Relaxed structures: amorphous Ca68Zr20Fe12

A learned potential made each cell by melting and quenching, and DFT then relaxed it at 0 K.

A cell of the glass, with its volume free (68 Ca, 12 Fe and 20 Zr atoms), relaxed in r2SCAN:
100
Lattice="15.229 0 0 0 15.229 0 0 0 15.229" pbc="T T T"
Ca 8.069 12.087 0.018
Ca 7.8 3.214 0.081
Ca 3.307 7.575 0.143
Ca 0.036 3.14 0.936
Ca 3.834 3.541 0.932
Ca 14.417 6.727 0.895
Ca 10.075 6.037 1.345
Ca 4.67 13.893 1.917
Ca 11.648 12.189 2.03
Ca 9.029 15.13 2.003
Ca 0.405 13.313 2.208
Ca 5.221 10.169 2.264
Ca 6.307 5.968 2.488
Ca 1.076 9.337 2.604
Ca 8.749 9.39 2.773
Zr 12.744 4.387 2.863
Zr 1.707 5.641 2.854
Ca 12.921 0.93 3.042
Ca 2.157 1.155 3.261
Ca 6.082 1.892 3.463
Ca 12.676 8.239 3.5
Ca 9.64 3.027 3.898
Fe 14.665 5.836 3.87
Zr 0.117 3.412 4.485
Ca 3.729 7.62 4.457
Ca 7.208 12.737 4.458
Ca 2.77 11.859 4.699
Zr 3.524 4.04 4.77
Fe 12.561 5.636 4.829
Ca 9.751 6.47 5.07
Ca 14.145 11.441 5.114
Fe 1.702 5.382 5.447
Ca 10.819 13.974 5.385
Zr 0.4 7.415 5.657
Ca 10.687 10.2 5.762
Zr 12.368 3.398 5.916
Ca 14.91 0.147 6.091
Ca 6.554 4.938 6.064
Ca 3.89 0.412 6.186
Ca 6.545 8.911 6.245
Fe 14.447 4.836 6.29
Ca 7.789 0.759 6.971
Zr 12.643 6.662 6.967
Zr 1.914 3.42 7.204
Zr 3.245 6.206 7.317
Zr 2.892 9.323 7.541
Ca 4.757 12.33 7.552
Ca 11.502 1.005 8.09
Ca 8.25 11.891 8.062
Ca 9.67 4.311 8.199
Ca 1.001 12.452 8.159
Fe 12.693 4.338 8.348
Ca 14.256 9.219 8.295
Zr 14.528 2.75 8.387
Ca 4.948 3.075 8.577
Zr 0.202 5.869 8.589
Ca 9.694 8.229 8.605
Ca 11.92 12.091 8.816
Ca 1.866 0.707 9.33
Fe 4.095 7.849 9.339
Zr 5.712 9.78 9.352
Ca 6.643 6.448 9.721
Fe 1.281 3.729 9.911
Zr 12.176 6.11 9.972
Ca 5.398 14.709 10.065
Zr 1.688 8.201 10.224
Zr 3.169 10.906 10.243
Zr 3.266 5.447 10.378
Fe 14.152 4.492 10.49
Ca 9.131 14.321 10.488
Ca 13.698 14.703 10.696
Fe 14.437 7.264 10.793
Ca 11.623 2.849 11.168
Ca 7.62 2.655 11.272
Fe 0.743 5.666 11.442
Ca 15.044 11.077 11.386
Ca 12.226 9.009 11.51
Ca 8.551 9.977 11.555
Zr 4.552 8.632 11.859
Ca 3.609 2.432 12.069
Ca 2.194 13.608 12.05
Ca 15.196 2.406 12.33
Fe 2.249 9.776 12.285
Ca 5.613 11.836 12.317
Ca 9.477 6.025 12.47
Fe 2.787 6.895 12.494
Ca 11.356 12.272 12.889
Ca 13.277 5.64 13.129
Zr 0.579 8.047 13.147
Ca 5.397 5.393 13.202
Ca 9.843 0.269 13.695
Zr 1.731 5.06 13.671
Ca 6.021 0.105 13.948
Ca 7.103 8.379 14.64
Ca 13.624 14.762 14.587
Ca 2.825 11.286 14.774
Ca 2.18 0.356 14.872
Ca 10.977 9.086 14.907
Ca 14.33 10.728 14.941
Ca 11.609 2.947 15.218

A cell of the glass, with its volume free (68 Ca, 12 Fe and 20 Zr atoms), relaxed in r2SCAN:
100
Lattice="15.276 0 0 0 15.276 0 0 0 15.276" pbc="T T T"
Ca 12.599 2.264 0.031
Ca 6.218 15.162 0.086
Ca 5.773 10.023 0.246
Ca 4.922 3.421 1.152
Ca 0.994 3.583 1.206
Ca 14.564 9.087 1.295
Ca 2.277 11.601 1.349
Ca 9.44 8.374 1.501
Zr 14.152 12.742 1.486
Ca 11.06 14.531 1.502
Ca 8.573 2.722 1.687
Ca 2.875 0.161 1.804
Ca 2.903 7.071 1.851
Ca 13.361 5.579 2.144
Ca 7.908 12.222 2.321
Zr 14.523 0.548 2.363
Fe 0.533 13.646 2.88
Ca 6.589 6.112 3.248
Ca 11.434 11.248 3.368
Ca 11.857 2.35 3.76
Ca 6.328 0.108 3.917
Ca 10.086 5.47 4.127
Ca 5.291 9.484 4.064
Ca 0.196 10.898 4.322
Zr 13.547 13.745 4.335
Ca 3.356 3.123 4.383
Ca 3.712 12.803 4.579
Zr 1.15 0.015 4.667
Zr 15.179 3.087 4.665
Ca 12.679 8.259 4.894
Fe 13.982 0.793 4.962
Ca 10.146 14.632 5.137
Ca 0.838 6.584 5.26
Ca 8.978 8.715 5.321
Ca 7.177 3.149 5.576
Ca 7.614 12.048 6.086
Zr 12.854 5.059 6.178
Fe 13.276 2.552 6.365
Ca 4.764 6.022 6.553
Fe 0.666 1.572 6.698
Fe 15.116 4.452 6.814
Ca 2.746 9.504 6.85
Ca 3.626 0.572 7.017
Ca 11.706 11.813 7.183
Ca 0.926 12.953 7.178
Zr 13.533 -0.001 7.334
Ca 10.638 2.184 7.32
Zr 2.091 3.807 7.464
Ca 8.916 5.648 7.712
Ca 7.365 0.148 7.827
Zr 11.851 7.141 8.046
Ca 6.172 9.024 7.996
Ca 14.465 9.351 8.226
Ca 4.735 12.46 8.415
Zr 14.684 2.723 8.605
Fe 0.527 0.164 8.688
Zr 14.827 5.947 9.035
Ca 9.536 9.143 9.016
Fe 2.057 1.814 9.152
Zr 12.16 4.367 9.169
Ca 4.987 3.138 9.471
Fe 12.913 1.193 9.669
Ca 2.866 7.015 9.904
Ca 8.16 12.144 9.905
Ca 10.63 14.753 9.929
Ca 14.163 13.267 10.103
Fe 12.866 7.427 10.237
Ca 9.018 3.079 10.431
Ca 1.933 10.786 10.416
Ca 2.603 14.532 10.541
Zr 1.665 3.746 10.685
Zr 10.533 6.469 10.759
Ca 6.805 6.367 10.857
Fe 14.416 3.491 10.982
Ca 12.069 10.28 11.125
Zr 15.114 1.036 11.2
Ca 6.329 15.118 11.381
Zr 15.083 8.078 11.504
Ca 5.517 9.961 11.564
Zr 12.272 2.528 11.762
Zr 13.268 5.518 11.912
Fe 0.674 5.673 11.872
Ca 8.868 8.888 12.887
Ca 3.206 1.654 13.24
Ca 6.607 3.244 13.199
Ca 12.591 14.419 13.171
Zr 15.142 3.353 13.344
Ca 3.3 5.311 13.376
Ca 9.411 0.872 13.53
Ca 15.011 11.265 13.493
Ca 3.913 12.792 13.476
Ca 8.208 12.528 13.603
Ca 2.558 8.862 13.704
Ca 12.352 7.864 13.922
Ca 10.176 4.865 13.962
Zr 0.111 6.411 14.298
Fe 13.373 4.921 14.512
Ca 0.489 14.872 14.498
Ca 6.559 6.563 14.801
Ca 11.406 11.282 14.942

A cell of the glass, with its volume free (68 Ca, 12 Fe and 20 Zr atoms), relaxed in r2SCAN:
100
Lattice="15.2268 0 0 0 15.2268 0 0 0 15.2268" pbc="T T T"
Ca 7.968 2.445 0.645
Ca 1.686 10.478 0.664
Ca 11.199 15.166 0.922
Ca 7.198 6.015 0.989
Ca 13.2 6.093 0.955
Ca 12.995 9.978 1.031
Ca 1.038 4.482 1.295
Ca 4.978 0.386 1.363
Ca 5.474 11.384 1.612
Ca 14.419 1.356 2.337
Ca 1.816 13.771 2.552
Ca 10.91 3.468 2.741
Ca 3.724 7.171 2.747
Ca 9.751 11.502 2.669
Ca 10.522 7.507 2.872
Zr 2.435 2.021 3.081
Ca 5.129 3.726 3.111
Ca 13.324 12.847 3.334
Ca 0.041 7.942 3.449
Ca 7.008 8.684 3.493
Ca 8.48 15.225 3.784
Ca 3.011 10.57 4.42
Fe 0.496 2.739 4.511
Zr 13.86 4.373 4.464
Zr 1.669 5.068 4.537
Fe 1.22 0.551 4.769
Ca 7.963 5.419 4.762
Ca 4.455 14.773 4.854
Ca 6.923 11.815 5.243
Ca 12.518 9.628 5.313
Ca 13.176 0.885 5.603
Zr 4.444 5.331 6.072
Ca 0.343 13.421 6.124
Ca 6.319 2.381 6.236
Zr 2.874 2.632 6.178
Ca 11.399 5.875 6.249
Zr 2.395 7.606 6.36
Ca 10.741 12.866 6.444
Ca 9.972 2.544 6.455
Zr 14.833 6.449 6.531
Fe 0.283 3.865 6.642
Fe 2.476 0.125 6.836
Ca 5.494 8.59 6.916
Ca 9.228 8.868 6.873
Fe 0.492 1.406 6.975
Fe 2.152 5.159 7.219
Ca 0.24 10.028 7.463
Ca 3.61 12.415 7.543
Ca 7.441 14.406 7.683
Zr 13.457 3.373 7.863
Fe 4.39 3.791 8.122
Ca 7.049 5.46 8.493
Fe 1.304 7.564 8.51
Zr 4.221 1.01 8.579
Fe 14.287 0.8 8.859
Ca 11.224 0.565 9.148
Zr 1.611 2.783 9.099
Ca 12.658 7.876 9.072
Ca 7.049 10.964 9.148
Zr 1.447 14.762 9.12
Zr 3.26 6.1 9.227
Ca 13.885 12.892 9.243
Zr 0.052 5.423 9.284
Zr 3.031 9.378 9.285
Ca 7.48 2.084 9.762
Ca 10.732 4.376 9.994
Ca 10.798 11.099 10.025
Fe 1.386 11.487 10.185
Zr 4.407 3.486 10.501
Zr 0.449 8.481 10.637
Zr 14.043 2.661 10.687
Ca 4.477 13.295 10.721
Ca 5.553 7.94 10.953
Ca 9.135 7.855 10.97
Fe 0.39 0.852 11.285
Ca 8.575 13.833 11.281
Zr 2.87 1.084 11.374
Fe 2.705 7.744 11.466
Zr 1.201 13.56 11.859
Ca 13.393 5.688 12.08
Ca 13.024 14.829 12.101
Ca 1.559 4.352 12.215
Zr 2.629 10.305 12.162
Ca 14.385 10.998 12.399
Ca 7.115 4.803 12.474
Ca 9.955 1.752 12.787
Ca 5.892 0.989 12.866
Ca 6.486 11.014 12.888
Ca 11.985 8.583 13.065
Ca 10.906 12.116 13.862
Ca 0.7 7.608 13.99
Ca 13.401 2.709 14.228
Ca 10.266 5.353 14.203
Ca 3.587 13.194 14.241
Ca 4.451 8.008 14.328
Ca 1.587 1.121 14.447
Ca 4.259 3.848 14.723
Ca 8.74 9.11 15.002
Ca 14.563 13.458 15.015
Ca 7.861 13.798 15.154

A cell of the glass, with its volume free (68 Ca, 12 Fe and 20 Zr atoms), relaxed in r2SCAN:
100
Lattice="15.2212 0 0 0 15.2212 0 0 0 15.2212" pbc="T T T"
Ca 7.614 2.58 0.02
Ca 15.081 2.869 0.244
Zr 10.113 5.618 0.259
Ca 3.923 3.35 0.642
Ca 1.868 6.444 0.554
Ca 9.027 14.431 0.627
Ca 4.962 14.687 0.684
Ca 14.475 10.501 0.808
Ca 6.512 11.3 0.929
Zr 8.825 8.075 1.055
Ca 13.273 14.365 1.155
Zr 13.901 7.074 1.776
Ca 5.226 8.06 1.795
Fe 11.407 7.013 1.907
Ca 10.451 11.454 1.986
Zr 12.185 4.601 2.394
Ca 2.731 12.106 2.67
Ca 1.693 0.585 2.776
Ca 7.5 5.161 2.805
Ca 9.558 2.252 3.433
Ca 0.436 4.459 3.411
Zr 12.195 8.99 3.395
Ca 5.601 1.758 3.629
Ca 1.114 8.697 3.551
Ca 6.995 13.298 3.801
Ca 13.326 1.719 3.957
Ca 8.556 9.461 3.999
Ca 3.868 5.531 4.181
Zr 10.281 6.538 4.17
Ca 14.078 12.155 4.251
Ca 10.782 14.008 4.468
Zr 13.279 6.388 4.749
Ca 4.72 10.105 4.883
Fe 11.534 4.175 4.968
Fe 11.619 8.241 5.705
Ca 6.801 7.035 5.829
Ca 3.855 14.25 5.765
Zr 11.04 10.643 5.988
Ca 2.401 2.638 6.159
Zr 9.15 4.528 6.297
Zr 13.809 9.253 6.372
Ca 1.198 6.812 6.623
Ca 0 15.003 6.579
Ca 7.617 0.121 6.678
Fe 11.147 5.684 6.691
Ca 1.669 11.085 6.696
Ca 10.976 1.869 6.891
Ca 6.083 3.471 6.877
Ca 7.625 11.148 6.909
Ca 13.905 3.838 7.175
Zr 9.827 7.915 7.433
Zr 12.85 6.977 8.006
Ca 10.609 13.375 8.027
Ca 4.38 8.343 8.164
Fe 11.813 9.634 8.154
Ca 13.744 11.992 8.416
Fe 9.741 10.419 8.702
Ca 4.629 12.053 8.702
Ca 3.595 4.876 9.087
Zr 10.869 5.029 9.111
Ca 4.722 0.76 9.286
Ca 12.993 0.533 9.54
Ca 7.473 5.961 9.477
Ca 8.63 2.12 9.692
Ca 1.097 2.215 9.771
Ca 0.306 6.229 9.975
Ca 7.89 13.17 10.046
Zr 13.398 9.065 10.113
Ca 1.574 13.716 10.136
Ca 7.388 9.629 10.437
Ca 1.759 9.781 10.358
Zr 10.457 7.958 10.569
Fe 12.581 6.578 10.655
Zr 11.006 11.155 10.731
Ca 13.157 3.792 11.633
Ca 5.567 3.515 11.924
Ca 4.251 7.413 12.005
Ca 14.398 11.579 12.23
Ca 10.527 14.904 12.156
Ca 9.615 4.688 12.323
Fe 12.013 9.242 12.4
Ca 4.806 12.074 12.504
Ca 6.775 0.049 12.692
Ca 1.778 4.478 12.727
Fe 9.662 9.832 12.67
Ca 14.35 0.284 12.856
Ca 3.015 0.911 12.888
Fe 11.618 6.825 12.858
Ca 14.666 7.858 13.17
Zr 8.31 12.039 13.265
Fe 9.392 7.631 13.547
Zr 7.142 9.185 13.739
Ca 11.561 11.922 14.018
Ca 6.698 5.994 14.424
Ca 2.845 9.822 14.633
Zr 12.924 5.482 14.66
Ca 1.483 13.364 14.657
Fe 9.106 10.215 14.912
Ca 11.41 2.305 14.989
Zr 11.623 8.497 15.043

A cell of the glass, with its volume free (68 Ca, 12 Fe and 20 Zr atoms), relaxed in r2SCAN:
100
Lattice="15.2491 0 0 0 15.2491 0 0 0 15.2491" pbc="T T T"
Fe 8.004 12.478 0.038
Ca 12.291 7.987 0.426
Ca 0.471 9.746 0.451
Ca 8.637 7.005 0.647
Ca 0.951 1 0.712
Ca 13.47 3.894 0.686
Ca 4.77 14.759 0.946
Fe 2.317 7.288 1.07
Ca 5.162 6.613 1.381
Fe 11.463 10.953 1.538
Ca 6.348 3.12 1.64
Zr 9.725 13.212 1.693
Zr 6.539 12.152 1.991
Fe 8.727 10.966 2.178
Ca 13.245 13.541 2.174
Ca 10.368 1.949 2.255
Ca 1.573 12.866 2.306
Ca 2.11 4.251 2.404
Ca 3.81 9.741 2.376
Zr 7.197 9.185 2.705
Zr 13.265 10.223 3.069
Ca 11.199 5.743 3.221
Ca 15.043 7.025 3.172
Zr 10.306 9.139 3.164
Fe 11.082 11.882 3.645
Ca 14.152 1.925 3.743
Ca 3.258 0.928 3.796
Ca 7.468 6.109 4.141
Ca 7.286 15.201 4.112
Zr 8.493 11.609 4.56
Ca 4.519 12.54 4.804
Ca 3.513 6.851 4.865
Ca 11.118 14.776 4.863
Ca 0.937 10.204 5.122
Fe 11.035 10.266 5.35
Ca 5.367 3.391 5.452
Ca 0.7 14.315 5.507
Ca 9.425 3.19 5.637
Zr 12.887 8.566 5.591
Zr 13.245 11.903 5.652
Ca 6.24 9.304 5.943
Ca 13.264 4.751 6.026
Fe 10.531 12.368 6.111
Ca 1.676 3.284 6.401
Ca 9.672 7.705 6.487
Ca 4.501 0.237 7.434
Ca 0.569 7.19 7.438
Ca 13.44 0.515 7.486
Fe 11.685 9.928 7.529
Fe 14.474 12.802 7.553
Zr 9.328 11.05 7.788
Ca 2.076 12.147 7.93
Ca 9.074 14.571 7.933
Ca 5.834 6.007 8.166
Zr 11.959 12.718 8.34
Ca 6.074 12.108 8.399
Ca 3.618 9.017 8.507
Zr 14.081 10.376 8.552
Ca 7.312 2.582 8.675
Ca 11.24 3.124 8.82
Ca 12.217 7.079 8.909
Ca 1.366 0.533 9.46
Ca 14.916 4.126 9.455
Ca 7.802 8.81 9.69
Zr 14.609 13.087 9.938
Ca 3.756 3.321 10.001
Zr 11.191 10.187 10.107
Ca 8.974 5.236 10.634
Zr 8.718 11.979 10.852
Ca 6.516 14.974 10.857
Fe 13.37 11.227 10.985
Ca 3.448 13.163 10.987
Ca 13.261 0.922 11.095
Ca 2.333 6.665 11.199
Zr 11.734 13.097 11.378
Ca 1.13 10.356 11.546
Ca 9.713 1.015 11.592
Ca 5.193 10.091 11.777
Ca 13.443 8.493 12.051
Ca 12.477 4.744 12.252
Fe 10.596 11.074 12.426
Ca 9.731 8.201 12.625
Ca 6.564 3.074 12.666
Ca 0.551 2.84 12.765
Ca 6.155 6.788 12.767
Fe 7.993 10.776 13.036
Ca 3.623 0.802 13.087
Ca 0.27 13.878 13.15
Zr 6.529 12.771 13.401
Zr 9.7 13.14 13.608
Ca 12.866 11.557 14.199
Ca 3.459 4.544 14.283
Ca 0.343 6.381 14.349
Ca 9.71 3.878 14.417
Zr 3.326 8.283 14.406
Ca 12.14 0.471 14.56
Ca 3.445 11.836 14.571
Ca 7.967 0.301 14.997
Zr 6.575 9.939 15.04
Zr 9.699 10.337 15.133

A cell of the glass, with its volume free (68 Ca, 12 Fe and 20 Zr atoms), relaxed in r2SCAN:
100
Lattice="15.2171 0 0 0 15.2171 0 0 0 15.2171" pbc="T T T"
Ca 1.582 12.403 0.108
Zr 9.955 15.206 0.178
Zr 12.812 12.738 0.442
Ca 11.347 9.595 0.717
Ca 0.432 6.141 1.193
Zr 12.9 3.779 1.305
Zr 12.743 0.524 1.375
Fe 10.907 2.515 1.645
Ca 10.036 5.79 1.575
Ca 0.758 1.97 1.735
Ca 5.295 7.256 1.715
Ca 5.045 11.373 1.721
Fe 14.859 14.051 1.652
Zr 9.854 12.626 1.784
Zr 8.633 2.123 1.913
Ca 6.896 14.474 2.473
Ca 4.951 2.272 2.788
Fe 12.24 13.428 2.94
Ca 14.508 11.33 2.999
Ca 2.519 14.124 3.052
Fe 13.119 2.172 3.301
Ca 13.13 7.164 3.439
Ca 7.854 9.31 3.386
Zr 10.785 0.192 3.63
Ca 2.844 5.065 3.583
Ca 2.184 8.966 3.737
Zr 11.056 3.443 3.931
Zr 14.247 15.003 3.861
Ca 7.244 4.957 3.962
Zr 14.308 4.047 4.052
Ca 11.104 10.49 4.212
Ca 8.582 12.839 5.117
Ca 8.019 1.636 5.229
Ca 10.055 6.792 5.462
Ca 4.903 11.201 5.622
Ca 1.375 1.886 5.657
Ca 4.79 14.97 5.94
Ca 5.088 7.421 5.978
Ca 12.603 13.056 6.04
Ca 1.126 12.761 6.1
Ca 12.889 1.722 6.224
Ca 0.962 5.956 6.39
Ca 4.636 3.686 6.642
Ca 13.358 9.054 6.739
Ca 12.848 5.137 7.202
Ca 8.256 9.556 7.152
Ca 1.98 9.282 7.59
Ca 10.076 15.103 7.552
Ca 9.706 3.704 7.942
Ca 7.005 13.051 8.506
Ca 6.815 1.575 8.828
Ca 10.76 11.707 8.84
Ca 14.616 14.817 8.795
Ca 3.057 1.02 9.033
Ca 3.379 12.478 9.037
Ca 7.065 5.893 9.247
Ca 10.592 7.417 9.315
Ca 3.224 5.963 9.442
Ca 5.418 9.38 9.486
Zr 12.035 1.78 9.565
Ca 0.04 3.449 9.603
Ca 14.454 11.234 9.564
Fe 9.532 1.471 9.954
Ca 14.362 7.355 10.108
Fe 11.75 14.504 10.1
Fe 9.07 14.371 10.351
Ca 2.164 9.504 11.338
Fe 7.749 1.077 11.472
Ca 11.917 4.278 11.507
Ca 8.113 11.256 11.488
Fe 10.573 12.992 11.456
Zr 8.689 3.403 11.6
Ca 5.51 14.548 11.631
Zr 13.673 0.92 11.821
Ca 5.28 3.221 11.759
Ca 1.361 13.402 11.876
Ca 11.521 9.887 11.974
Zr 13.07 13.13 12.198
Zr 10.552 0.626 12.28
Ca 2.012 1.649 12.476
Fe 8.43 14.154 12.628
Ca 1.476 6.129 12.664
Ca 5.282 7.226 12.742
Ca 9.173 6.731 12.805
Ca 4.71 11.375 13.142
Ca 14.692 3.53 13.734
Ca 14.582 10.124 13.76
Zr 10.303 12.438 13.936
Zr 7.61 1.274 14.002
Fe 12.104 14.514 14.001
Ca 12.795 6.685 14.07
Fe 12.592 1.637 14.243
Zr 14.73 15.09 14.365
Zr 10.276 3.015 14.486
Zr 7.496 13.31 14.751
Ca 7.792 9.736 14.902
Ca 4.202 0.009 14.998
Ca 7.076 4.5 14.994
Ca 3.418 4.19 15.082
Ca 2.674 8.8 15.09
